Relaxed crystal structures

Na2CeAs2 (P-3m1), relaxed in r2SCAN+rVV10:
{"group": "P-3m1", "cell": {"a": 4.458, "c": 7.363}, "sites": [["Na", "2d", "1/3", "2/3", 0.3755], ["Ce", "1a", 0, 0, 0], ["As", "2d", "1/3", "2/3", 0.7997]]}

NaZnAs (P63/mmc), relaxed in r2SCAN+rVV10:
{"group": "P6_3/mmc", "cell": {"a": 4.145, "c": 8.551}, "sites": [["Na", "2a", 0, 0, 0], ["Zn", "2c", "1/3", "2/3", 0.25], ["As", "2d", "1/3", "2/3", 0.75]]}

NaCdAs (P63/mmc), relaxed in r2SCAN+rVV10:
{"group": "P6_3/mmc", "cell": {"a": 4.5, "c": 8.019}, "sites": [["Na", "2a", 0, 0, 0], ["Cd", "2c", "1/3", "2/3", 0.25], ["As", "2d", "1/3", "2/3", 0.75]]}

NaZnAs (P-6m2), relaxed in r2SCAN+rVV10:
{"group": "P-6m2", "cell": {"a": 4.122, "c": 4.519}, "sites": [["Na", "1a", 0, 0, 0], ["Zn", "1d", "1/3", "2/3", 0.5], ["As", "1f", "2/3", "1/3", 0.5]]}

NaHgAs (P63/mmc), relaxed in r2SCAN+rVV10:
{"group": "P6_3/mmc", "cell": {"a": 4.493, "c": 8.281}, "sites": [["Na", "2a", 0, 0, 0], ["Hg", "2c", "1/3", "2/3", 0.25], ["As", "2d", "1/3", "2/3", 0.75]]}
